Computed properties of VGaF6 (R-3)

VGaF6 was built from TiGaF6 (R-3; itself a constructed crystal) by replacing Ti by V.

r2SCAN: meta-GGA DFT (our DFT code), gave the structure
HSE06: hybrid DFT (VASP), at the r2SCAN geometry
PBEsol: plane-wave DFT (our DFT code), relaxed for itself

Computing times, on virtual CPUs of a shared AMD EPYC server
Method | k-points | One run
r2SCAN (our DFT code) | 8×8×8 | 71 s on 1 CPU
PBEsol (our DFT code) | 8×8×8 | 51 s on 1 CPU
MVS (VASP) | 8×8×8 | not given
r2SCAN+rVV10 (our DFT code) | 8×8×8 | 61 s on 1 CPU
HSE06 (VASP) | 5×5×5 | not given
One run is the wall time to compute the 8-atom cell from scratch, at fixed geometry with those k-points, plus any analysis of its bands, orbitals and charges, which differs between methods.

Bulk VGaF6 was computed with parallel spins. At its relaxed geometry under PBEsol, the lower of two antiparallel starts ends within 15 meV per magnetic atom, so the true order is left open.

Trigonal, R-3 (No. 148, hexagonal axes), with a = 5.003 Å, c = 13.282 Å
F 18f (0.0455, 0.3289, 0.0820)
V 3b (0, 0, 1/2)
Ga 3a (0, 0, 0)

V has 6 F at 1.94 Å; Ga has 6 F at 1.89 Å.

Property | r2SCAN | HSE06 | PBEsol
Band gap (eV) | 1.14 | 3.74 | 0.07
Formation energy (eV/atom) | −3.089 | n/a | −2.712
Spin moment per atom (μB) | 0.25 | 0.25 | 0.25
Volume per atom (Å³) | 11.99 | n/a | 12.18
Bulk modulus (GPa) | n/a | n/a | 33
Shear modulus (GPa) | n/a | n/a | 39

In r2SCAN the valence edge is mainly V d; the conduction edge is mainly V d. The machine-learned potential PET-OMat-S disagrees on the volume per atom, giving 13.33 Å³. The hybrid HSE06 in our DFT code has no result, as its electronic state failed the program's own checks. PBEsol+DMFT in the program w2dynamics has no result, as its self-consistent loop didn't settle.

At 0 K, r2SCAN finds no imaginary vibration at the zone centre.